Relaxed point defects in Y5Nb2O12 (C2/m)

Each is one defect in a periodic cell, named by the atoms that it adds and removes. Nearby atoms may have rearranged, and its site needn't be the most stable one. Unless it was free, the lattice is the bulk crystal's, which may come from another functional.

One interstitial H atom (HNb4O24Y10, net moment 1 μB), relaxed in r2SCAN with the lattice free:
39
Lattice="3.893 2.9006 7.0661 6.0884 8.7714 -0.0241 -12.2598 -5.7888 0.0331" pbc="T T T"
Y -6.086 -2.86 0.064
H -5.428 0.915 0.207
O -4.649 1.434 0.472
O 1.751 4.434 0.55
O -10.508 -4.29 0.582
O -4.34 -1.374 0.564
Y -2.719 3.056 1.018
Y 3.451 5.893 0.988
O 5.478 8.752 2.046
O -6.78 0.034 2.242
O -0.687 2.997 2.177
O -0.644 5.922 2.194
Y 1.604 2.963 2.324
Y -4.495 -0.041 2.45
O -2.967 1.576 2.855
O -2.962 4.37 2.956
O 3.184 4.479 2.957
O 3.173 7.211 2.967
Nb -1.122 1.315 3.518
Nb 5.038 7.485 3.549
Nb -7.258 -1.466 3.6
Nb -1.105 4.519 3.562
O 0.736 1.55 4.124
O 0.747 4.328 4.145
O -5.371 -1.304 4.205
O -5.388 1.442 4.198
Y -3.815 2.985 4.789
Y 2.282 5.932 4.78
O -1.539 2.959 4.883
O 4.573 5.822 4.935
O -1.603 0.04 5.003
O -1.561 5.886 4.975
Y 0.521 2.856 6.029
Y -5.618 0.097 6.147
O 8.334 10.265 6.502
O -3.924 1.55 6.598
O 2.038 4.463 6.587
O 2.149 7.358 6.597
Y 3.814 3.21 7.041

One Nb vacancy (Nb11O72Y30, net moment 1 μB), relaxed in r2SCAN:
113
Lattice="8.3902 2.9394 -7.0495 -0.0003 11.7603 0.0008 10.0922 23.5208 7.0429" pbc="T T T"
Y 8.375 14.696 -7.025
Y 8.357 8.749 -6.945
O 7.719 6.159 -4.976
O 7.747 14.747 -4.96
O 7.673 8.942 -4.817
O 7.691 11.818 -4.836
Y 9.951 11.789 -4.767
Y 9.897 17.501 -4.656
O 5.153 4.615 -4.186
O 11.604 13.293 -4.158
O 11.667 16.016 -4.218
O 5.418 7.348 -4.107
O 5.397 10.455 -4.12
O 5.454 13.217 -4.118
O 11.585 19.16 -4.131
O 11.593 21.937 -4.136
Nb 7.273 7.261 -3.521
Nb 7.277 10.343 -3.528
Nb 7.278 13.728 -3.525
Nb 13.391 19.067 -3.514
O 9.158 10.455 -2.938
O 9.1 13.217 -2.937
O 9.391 16.371 -2.854
O 9.129 19.107 -2.937
Y 4.648 5.74 -2.376
Y 4.604 11.796 -2.304
Y 10.639 14.756 -2.308
Y 10.639 20.601 -2.301
O 6.878 8.947 -2.233
O 6.864 11.823 -2.225
O 12.996 17.59 -2.247
O 12.994 20.566 -2.216
O 13.008 23.498 -2.238
O 13.021 26.44 -2.243
O 6.808 14.755 -2.096
O 6.826 17.928 -2.058
Y 8.91 17.556 -1.072
Y 8.893 11.796 -1.009
Y 15.08 26.44 -0.975
Y 2.756 2.921 -0.891
Y 2.793 8.783 -0.946
Y 15.087 20.557 -0.949
O 16.761 24.964 -0.567
O 16.753 30.866 -0.557
O 4.425 7.341 -0.475
O 4.457 10.275 -0.541
O 4.439 13.208 -0.489
O 4.441 16.144 -0.481
O 10.599 19.098 -0.535
O 10.599 22.045 -0.518
O 10.595 24.976 -0.495
O 16.746 27.91 -0.546
O 16.745 33.805 -0.525
O 10.634 16.133 -0.408
Y 6.191 8.74 -0.106
Y 6.179 14.702 -0.031
Y 12.324 23.521 -0.01
Y 12.32 29.373 0.002
O 14.009 27.893 0.403
O 1.719 4.408 0.483
O 1.703 7.346 0.518
O 1.738 10.263 0.474
O 1.72 13.194 0.501
O 7.889 13.207 0.548
O 7.895 16.157 0.548
O 7.898 22.037 0.507
O 14.046 22.045 0.508
O 14.051 24.976 0.486
O 14.041 30.858 0.528
O 7.883 19.102 0.561
Y 3.402 11.723 0.912
Y 3.371 17.62 0.922
Y 9.554 20.55 0.937
Y 9.564 26.446 0.971
Y 15.754 35.317 0.995
Y 15.731 29.315 1.073
O 5.502 11.722 2.18
O 5.494 14.703 2.236
O 5.465 17.612 2.2
O 5.471 20.557 2.196
O 11.647 20.554 2.204
O 11.645 23.502 2.222
O 11.624 26.455 2.239
O 11.636 29.35 2.248
Y 7.818 17.62 2.269
Y 7.83 23.478 2.264
Y 14.004 26.521 2.305
Y 14.004 32.356 2.289
O 9.381 19.179 2.929
O 9.385 21.921 2.918
O 9.381 25.042 2.931
O 9.341 27.797 2.969
Nb 5.061 13.246 3.472
Nb 5.038 19.136 3.477
Nb 5.033 22 3.509
Nb 11.225 22.069 3.534
Nb 11.228 24.955 3.519
Nb 11.241 30.816 3.522
Nb 11.182 27.956 3.595
O 6.856 16.245 4.131
O 6.877 18.988 4.108
O 6.887 22.097 4.092
O 6.903 24.85 4.088
O 13.045 25.062 4.144
O 13.052 30.915 4.129
O 13.056 33.692 4.113
O 12.968 27.783 4.226
Y 8.445 20.538 4.765
O 10.794 23.492 4.806
Y 8.411 26.443 4.785
O 10.747 29.409 4.844
O 10.791 32.325 4.836
O 10.746 26.41 4.867
